Relaxed structures from a DFT study of interstitial Ta at the 30° Shockley partial in Si (Fd-3m)

They can include metastable forms and reference structures, such as a clean host or a free molecule. Learned potentials proposed many of the starting structures, and made any amorphous part.

The defect in the dipole's cell (Si576Ta, charge -1), relaxed in r2SCAN:
577
Lattice="20.5541 -18.8822 0.9265 19.5229 18.8822 -0.7957 0 0 15.3992" pbc="T T T"
Si 12.001 9.027 -0.333
Si 27.567 9.825 -0.267
Si 25.382 6.673 -0.182
Si 25.362 9.021 -0.187
Si 14.233 9.819 -0.199
Si 14.231 12.186 -0.16
Si 21.02 2.741 -0.051
Si 16.551 3.535 -0.085
Si 23.228 3.53 -0.079
Si 16.5 5.892 -0.148
Si 23.173 5.883 -0.129
Si 18.726 6.67 -0.123
Si 18.705 9.026 -0.135
Si 20.929 9.807 -0.133
Si 20.936 12.164 -0.102
Si 16.481 12.949 -0.107
Si 23.157 12.95 -0.131
Si 16.562 15.307 -0.058
Si 23.194 15.306 -0.065
Si 18.804 16.106 -0.018
Si 12.38 -0.41 0.139
Si 14.553 0.39 0.067
Si 21.12 0.387 0.055
Si 25.749 -2.752 0.239
Si 12.422 -2.777 0.264
Si 28.074 -6.644 0.412
Si 10.288 -6.034 0.434
Si 10.285 -3.726 0.435
Si 30.306 -3.356 0.381
Si 30.278 -5.809 0.509
Si 8.048 -6.726 0.554
Si 5.878 -2.772 0.671
Si 32.559 -2.618 0.727
Si 5.952 -0.391 0.848
Si 3.787 0.41 0.94
Si 39.55 -0.407 1.066
Si 37.363 0.408 1.114
Si 4.063 2.765 1.162
Si 6.332 3.532 1.242
Si 32.842 -0.354 1.289
Si 6.375 5.896 1.319
Si 33.119 3.608 1.433
Si 33.134 5.946 1.478
Si 8.624 6.65 1.52
Si 30.91 2.869 1.65
Si 28.701 6.717 1.604
Si 28.688 9.055 1.628
Si 10.881 9.795 1.576
Si 9.186 -0.623 1.716
Si 10.95 2.697 1.68
Si 13.137 5.883 1.684
Si 26.504 5.899 1.73
Si 15.353 9.039 1.743
Si 24.253 9.8 1.748
Si 24.352 2.744 1.844
Si 13.175 3.519 1.763
Si 26.549 3.547 1.775
Si 19.843 5.882 1.81
Si 15.367 6.676 1.761
Si 22.061 6.664 1.798
Si 22.037 9.017 1.787
Si 17.588 9.813 1.787
Si 24.253 12.149 1.775
Si 17.598 12.173 1.819
Si 19.83 12.954 1.832
Si 28.851 -0.383 1.906
Si 24.482 0.39 1.927
Si 17.681 2.745 1.861
Si 19.898 3.527 1.864
Si 19.886 15.311 1.902
Si 22.112 16.108 1.884
Si 15.598 -0.399 2.04
Si 22.275 -0.401 1.97
Si 11.246 0.37 2.036
Si 17.803 0.392 2.001
Si 17.965 -16.107 2.093
Si 20.191 -15.316 2.077
Si 20.24 -12.959 2.149
Si 20.176 -3.534 2.108
Si 15.726 -2.753 2.126
Si 22.393 -2.754 2.11
Si 15.822 -12.155 2.203
Si 22.469 -12.176 2.166
Si 15.822 -9.807 2.228
Si 22.487 -9.817 2.194
Si 18.038 -9.024 2.19
Si 24.718 -9.039 2.242
Si 18.015 -6.672 2.177
Si 24.706 -6.676 2.221
Si 13.57 -5.905 2.241
Si 20.232 -5.889 2.167
Si 13.527 -3.551 2.19
Si 26.915 -3.537 2.184
Si 11.387 -9.065 2.346
Si 26.931 -5.894 2.308
Si 9.17 -2.883 2.326
Si 29.107 -2.683 2.313
Si 30.904 0.61 2.265
Si 29.186 -9.848 2.4
Si 11.375 -6.727 2.369
Si 31.411 -6.747 2.504
Si 6.942 -5.956 2.499
Ta 31.472 -4.265 2.523
Si 6.962 -3.617 2.545
Si 33.715 -5.905 2.711
Si 7.257 0.367 2.697
Si 33.828 -3.501 2.769
Si 36.056 -2.742 2.805
Si 2.716 -0.405 2.859
Si 0.524 0.399 2.911
Si 36.299 -0.39 3.042
Si 34.13 0.401 3.145
Si 7.478 2.708 3.15
Si 34.21 2.778 3.312
Si 32.028 6.717 3.422
Si 9.749 3.437 3.537
Si 29.792 3.715 3.538
Si 9.754 5.829 3.479
Si 29.788 6.023 3.54
Si 11.992 6.65 3.584
Si 12.002 9.031 3.551
Si 27.582 9.81 3.582
Si 14.319 2.737 3.728
Si 27.652 2.769 3.698
Si 16.494 5.887 3.701
Si 23.183 5.882 3.719
Si 18.721 6.668 3.727
Si 25.394 6.674 3.666
Si 18.705 9.026 3.713
Si 25.368 9.024 3.662
Si 14.235 9.827 3.661
Si 20.93 9.808 3.715
Si 14.253 12.198 3.708
Si 20.943 12.166 3.744
Si 23.166 12.952 3.716
Si 27.704 0.401 3.8
Si 21.028 2.742 3.797
Si 16.544 3.529 3.766
Si 23.237 3.527 3.768
Si 16.495 12.955 3.754
Si 16.547 15.314 3.826
Si 23.216 15.31 3.779
Si 18.787 16.108 3.842
Si 18.958 -0.395 3.916
Si 25.533 -0.402 3.895
Si 14.44 0.387 3.947
Si 21.163 0.389 3.892
Si 21.273 -16.116 3.995
Si 16.89 -15.303 4.045
Si 23.514 -15.324 4.02
Si 19.056 -2.749 4.023
Si 12.226 -0.427 4.046
Si 23.571 -12.967 4.094
Si 16.922 -12.95 4.11
Si 19.14 -12.166 4.084
Si 19.148 -9.811 4.112
Si 21.37 -9.03 4.116
Si 21.35 -6.673 4.101
Si 16.902 -5.891 4.103
Si 23.575 -5.896 4.13
Si 16.849 -3.538 4.05
Si 23.528 -3.54 4.054
Si 12.415 -2.773 4.121
Si 25.753 -2.752 4.073
Si 25.811 -12.194 4.161
Si 12.508 -9.834 4.242
Si 25.836 -9.83 4.181
Si 14.713 -9.028 4.162
Si 14.692 -6.679 4.154
Si 28.079 -6.684 4.249
Si 28.07 -9.053 4.303
Si 10.244 -5.914 4.291
Si 10.225 -3.553 4.298
Si 8.045 -6.726 4.405
Si 30.31 -5.922 4.441
Si 30.269 -3.473 4.432
Si 5.919 -2.791 4.512
Si 6.132 -0.429 4.635
Si 32.641 -2.765 4.713
Si 3.924 0.392 4.744
Si 30.945 0.614 4.713
Si 32.977 -0.424 5.018
Si 39.495 -0.406 4.96
Si 37.305 0.402 5.031
Si 4.083 2.756 5.001
Si 6.346 3.52 5.077
Si 6.385 5.888 5.16
Si 33.134 3.618 5.253
Si 33.14 5.953 5.324
Si 30.934 2.865 5.369
Si 8.631 6.647 5.366
Si 10.923 2.682 5.545
Si 13.129 5.868 5.539
Si 28.698 6.721 5.503
Si 28.687 9.058 5.503
Si 10.883 9.825 5.454
Si 13.161 3.501 5.618
Si 26.544 3.544 5.627
Si 26.501 5.897 5.588
Si 15.362 6.663 5.612
Si 22.062 6.664 5.643
Si 15.358 9.026 5.59
Si 22.037 9.017 5.635
Si 17.591 9.808 5.637
Si 24.253 9.798 5.597
Si 24.249 12.147 5.629
Si 28.981 -0.343 5.662
Si 17.685 2.747 5.707
Si 24.347 2.742 5.701
Si 19.901 3.528 5.711
Si 19.845 5.883 5.656
Si 17.616 12.168 5.669
Si 19.845 12.952 5.682
Si 19.896 15.31 5.746
Si 22.124 16.108 5.723
Si 15.633 -0.4 5.844
Si 22.252 -0.402 5.847
Si 17.828 0.394 5.82
Si 24.45 0.387 5.818
Si 20.183 -15.316 5.936
Si 17.956 -16.11 5.957
Si 20.236 -12.958 6.003
Si 15.826 -12.151 6.048
Si 22.465 -12.172 6.019
Si 22.486 -9.813 6.046
Si 18.038 -9.023 6.042
Si 18.013 -6.671 6.031
Si 20.23 -5.89 6.02
Si 13.532 -3.555 6.038
Si 20.177 -3.535 5.96
Si 26.891 -3.523 6.047
Si 15.729 -2.754 5.966
Si 22.394 -2.755 5.961
Si 11.09 0.35 5.986
Si 15.823 -9.804 6.078
Si 24.719 -9.034 6.094
Si 24.712 -6.67 6.072
Si 13.574 -5.907 6.083
Si 26.948 -5.89 6.144
Si 11.387 -9.068 6.171
Si 11.378 -6.731 6.17
Si 29.103 -2.658 6.208
Si 29.203 -9.854 6.253
Si 9.144 -2.873 6.304
Si 31.466 -6.687 6.352
Si 6.935 -5.959 6.353
Si 6.944 -3.622 6.423
Si 33.698 -5.909 6.552
Si 33.758 -3.548 6.615
Si 36.007 -2.772 6.692
Si 2.78 -0.405 6.657
Si 0.587 0.399 6.723
Si 7.092 0.395 6.65
Si 36.15 -0.404 6.935
Si 9.142 -0.62 6.96
Si 33.939 0.411 7.033
Si 7.449 2.725 7.021
Si 34.157 2.776 7.161
Si 9.747 5.83 7.334
Si 32.029 6.718 7.271
Si 9.733 3.442 7.394
Si 29.852 3.545 7.374
Si 29.83 5.906 7.384
Si 11.989 6.64 7.44
Si 11.999 9.014 7.397
Si 27.567 9.825 7.432
Si 27.66 2.766 7.548
Si 25.383 6.672 7.517
Si 25.362 9.021 7.512
Si 14.237 9.805 7.507
Si 14.265 12.172 7.541
Si 27.851 0.42 7.618
Si 14.332 2.736 7.576
Si 21.02 2.74 7.648
Si 16.552 3.533 7.614
Si 23.228 3.529 7.619
Si 16.5 5.889 7.551
Si 23.173 5.882 7.57
Si 18.726 6.669 7.576
Si 18.708 9.026 7.565
Si 20.932 9.807 7.567
Si 20.942 12.164 7.599
Si 23.161 12.95 7.57
Si 16.506 12.95 7.596
Si 23.196 15.306 7.634
Si 25.638 -0.398 7.719
Si 16.575 15.309 7.667
Si 18.812 16.105 7.689
Si 21.29 -16.115 7.839
Si 12.38 -0.41 7.839
Si 18.915 -0.397 7.776
Si 14.553 0.39 7.766
Si 21.121 0.386 7.752
Si 16.858 -15.317 7.899
Si 23.53 -15.322 7.861
Si 23.582 -12.963 7.938
Si 19.129 -12.173 7.935
Si 16.838 -3.537 7.9
Si 23.525 -3.537 7.908
Si 25.751 -2.75 7.944
Si 19.046 -2.75 7.872
Si 16.907 -12.959 7.962
Si 25.824 -12.192 8.005
Si 19.144 -9.816 7.963
Si 25.846 -9.823 8.029
Si 14.706 -9.032 8.013
Si 21.368 -9.032 7.967
Si 14.68 -6.682 8.006
Si 21.351 -6.674 7.951
Si 16.89 -5.89 7.954
Si 23.578 -5.895 7.979
Si 12.421 -2.777 7.963
Si 12.492 -9.818 8.093
Si 28.086 -9.042 8.15
Si 28.092 -6.661 8.103
Si 10.287 -6.034 8.133
Si 10.284 -3.726 8.134
Si 30.332 -5.851 8.219
Si 30.344 -3.459 8.16
Si 8.047 -6.726 8.254
Si 5.879 -2.773 8.37
Si 32.614 -2.724 8.526
Si 5.954 -0.392 8.548
Si 3.79 0.41 8.641
Si 39.551 -0.408 8.768
Si 37.358 0.397 8.819
Si 4.065 2.765 8.862
Si 6.333 3.532 8.943
Si 32.825 -0.382 8.979
Si 6.378 5.897 9.019
Si 33.116 3.605 9.129
Si 33.133 5.944 9.176
Si 8.627 6.65 9.22
Si 30.907 2.872 9.346
Si 28.7 6.718 9.305
Si 28.687 9.056 9.329
Si 10.88 9.837 9.287
Si 9.187 -0.623 9.415
Si 10.951 2.695 9.381
Si 13.139 5.875 9.389
Si 26.504 5.899 9.43
Si 15.359 9.029 9.445
Si 24.254 9.801 9.448
Si 24.35 2.744 9.543
Si 13.177 3.513 9.466
Si 26.547 3.547 9.477
Si 19.843 5.881 9.509
Si 15.369 6.667 9.462
Si 22.061 6.664 9.497
Si 22.039 9.017 9.487
Si 17.591 9.809 9.488
Si 24.255 12.149 9.476
Si 17.608 12.169 9.523
Si 19.838 12.953 9.534
Si 28.833 -0.38 9.63
Si 24.478 0.39 9.627
Si 17.681 2.743 9.561
Si 19.898 3.526 9.563
Si 19.897 15.31 9.605
Si 22.119 16.107 9.584
Si 15.598 -0.4 9.739
Si 22.272 -0.4 9.669
Si 11.247 0.369 9.736
Si 17.803 0.391 9.7
Si 17.963 -16.116 9.794
Si 20.189 -15.319 9.777
Si 20.239 -12.962 9.849
Si 20.171 -3.535 9.806
Si 15.724 -2.754 9.824
Si 22.386 -2.754 9.809
Si 15.82 -12.157 9.902
Si 22.469 -12.177 9.866
Si 15.819 -9.808 9.927
Si 22.486 -9.817 9.894
Si 18.035 -9.026 9.89
Si 24.719 -9.039 9.942
Si 18.011 -6.673 9.876
Si 24.709 -6.677 9.92
Si 13.569 -5.904 9.94
Si 20.227 -5.89 9.866
Si 13.526 -3.551 9.889
Si 26.903 -3.529 9.91
Si 11.386 -9.064 10.046
Si 26.943 -5.892 10.001
Si 9.17 -2.883 10.026
Si 29.131 -2.708 10.004
Si 30.894 0.611 9.956
Si 29.202 -9.85 10.105
Si 11.374 -6.726 10.069
Si 31.45 -6.663 10.182
Si 6.943 -5.956 10.199
Si 6.962 -3.617 10.245
Si 33.699 -5.906 10.375
Si 33.749 -3.541 10.436
Si 7.258 0.367 10.397
Si 36.018 -2.776 10.517
Si 2.718 -0.405 10.558
Si 0.527 0.399 10.611
Si 36.29 -0.421 10.739
Si 34.123 0.378 10.831
Si 7.479 2.708 10.851
Si 34.199 2.76 11.005
Si 32.027 6.716 11.12
Si 9.749 3.436 11.237
Si 29.792 3.714 11.238
Si 9.754 5.828 11.18
Si 29.787 6.023 11.24
Si 11.99 9.035 11.243
Si 11.989 6.652 11.284
Si 27.582 9.811 11.283
Si 14.32 2.733 11.429
Si 27.65 2.773 11.402
Si 16.496 5.883 11.402
Si 23.183 5.882 11.419
Si 18.722 6.665 11.427
Si 25.392 6.677 11.365
Si 18.707 9.023 11.414
Si 25.367 9.026 11.361
Si 14.23 9.817 11.356
Si 20.931 9.807 11.416
Si 14.244 12.187 11.392
Si 20.945 12.165 11.447
Si 16.49 12.955 11.448
Si 23.167 12.951 11.417
Si 27.692 0.406 11.521
Si 21.027 2.742 11.497
Si 16.545 3.525 11.466
Si 23.236 3.527 11.469
Si 16.553 15.315 11.517
Si 23.22 15.309 11.48
Si 18.792 16.106 11.539
Si 18.956 -0.395 11.615
Si 25.521 -0.399 11.6
Si 14.441 0.384 11.648
Si 21.161 0.389 11.593
Si 21.276 -16.115 11.695
Si 16.882 -15.315 11.743
Si 23.518 -15.32 11.72
Si 16.845 -3.539 11.749
Si 19.052 -2.749 11.722
Si 12.227 -0.428 11.746
Si 16.916 -12.958 11.809
Si 23.576 -12.961 11.794
Si 19.135 -12.172 11.783
Si 19.143 -9.815 11.811
Si 21.366 -9.033 11.815
Si 21.345 -6.676 11.798
Si 16.9 -5.891 11.803
Si 23.569 -5.899 11.826
Si 23.514 -3.542 11.753
Si 12.415 -2.774 11.821
Si 25.73 -2.747 11.788
Si 25.818 -12.185 11.861
Si 12.507 -9.834 11.941
Si 25.844 -9.818 11.882
Si 14.711 -9.028 11.862
Si 14.69 -6.679 11.853
Si 28.084 -9.037 12.001
Si 28.092 -6.657 11.959
Si 10.244 -5.914 11.991
Si 10.225 -3.553 11.998
Si 30.352 -3.456 11.988
Si 8.046 -6.725 12.106
Si 30.333 -5.843 12.067
Si 5.921 -2.791 12.213
Si 6.133 -0.429 12.335
Si 32.638 -2.736 12.355
Si 3.925 0.393 12.444
Si 30.934 0.606 12.413
Si 32.984 -0.407 12.732
Si 39.495 -0.407 12.655
Si 37.302 0.396 12.721
Si 4.084 2.758 12.701
Si 6.347 3.524 12.776
Si 33.133 3.613 12.95
Si 6.387 5.893 12.86
Si 33.139 5.95 13.021
Si 30.933 2.86 13.069
Si 8.632 6.655 13.065
Si 10.872 9.864 13.135
Si 10.923 2.682 13.245
Si 13.129 5.867 13.235
Si 28.697 6.721 13.203
Si 28.688 9.057 13.203
Si 13.161 3.5 13.316
Si 26.541 3.552 13.328
Si 26.498 5.902 13.286
Si 15.362 6.663 13.311
Si 22.063 6.664 13.343
Si 15.354 9.026 13.29
Si 22.037 9.017 13.336
Si 17.589 9.806 13.334
Si 24.252 9.799 13.297
Si 24.249 12.147 13.33
Si 28.975 -0.352 13.373
Si 17.685 2.746 13.408
Si 24.346 2.744 13.403
Si 19.901 3.528 13.411
Si 19.845 5.882 13.357
Si 17.603 12.165 13.368
Si 19.835 12.951 13.379
Si 19.897 15.309 13.443
Si 22.125 16.108 13.423
Si 15.633 -0.401 13.545
Si 22.248 -0.402 13.549
Si 17.829 0.393 13.521
Si 24.446 0.389 13.525
Si 20.182 -15.318 13.634
Si 17.955 -16.116 13.653
Si 20.235 -12.96 13.702
Si 15.825 -12.153 13.747
Si 22.464 -12.173 13.719
Si 22.484 -9.814 13.744
Si 18.037 -9.024 13.741
Si 18.012 -6.672 13.73
Si 20.228 -5.891 13.718
Si 13.533 -3.555 13.739
Si 20.171 -3.536 13.658
Si 26.89 -3.52 13.745
Si 15.73 -2.754 13.667
Si 22.385 -2.755 13.662
Si 11.09 0.35 13.686
Si 15.821 -9.805 13.777
Si 24.715 -9.034 13.793
Si 24.706 -6.672 13.766
Si 13.574 -5.907 13.783
Si 26.937 -5.884 13.85
Si 29.116 -2.691 13.802
Si 11.387 -9.068 13.871
Si 11.378 -6.731 13.87
Si 29.202 -9.842 13.956
Si 31.439 -6.63 14.05
Si 9.144 -2.873 14.005
Si 6.936 -5.959 14.054
Si 6.944 -3.622 14.125
Si 33.686 -5.888 14.237
Si 33.734 -3.525 14.295
Si 7.091 0.395 14.35
Si 35.994 -2.761 14.369
Si 2.779 -0.404 14.355
Si 0.585 0.399 14.42
Si 36.154 -0.398 14.631
Si 9.142 -0.62 14.66
Si 33.951 0.429 14.74
Si 7.448 2.726 14.72
Si 34.163 2.79 14.861
Si 9.745 5.833 15.032
Si 32.03 6.716 14.97
Si 9.733 3.445 15.092
Si 29.853 3.541 15.076
Si 29.832 5.902 15.082
Si 11.986 6.647 15.129
Si 27.659 2.769 15.242
Si 27.85 0.428 15.317
Si 14.332 2.737 15.275
Si 25.64 -0.399 15.42
Si 21.289 -16.115 15.537
Si 18.915 -0.398 15.477
Si 16.863 -15.311 15.595
Si 23.529 -15.322 15.56
Si 23.581 -12.963 15.638
Si 19.131 -12.171 15.635
Si 21.353 -6.673 15.649
Si 16.84 -3.537 15.601
Si 23.525 -3.536 15.603
Si 19.047 -2.751 15.573
Si 16.909 -12.955 15.66
Si 25.822 -12.19 15.704
Si 19.145 -9.814 15.661
Si 25.843 -9.821 15.727
Si 14.707 -9.032 15.713
Si 21.368 -9.031 15.666
Si 14.682 -6.682 15.706
Si 16.892 -5.891 15.654
Si 23.578 -5.894 15.677
Si 12.493 -9.82 15.792
Si 28.077 -9.025 15.847
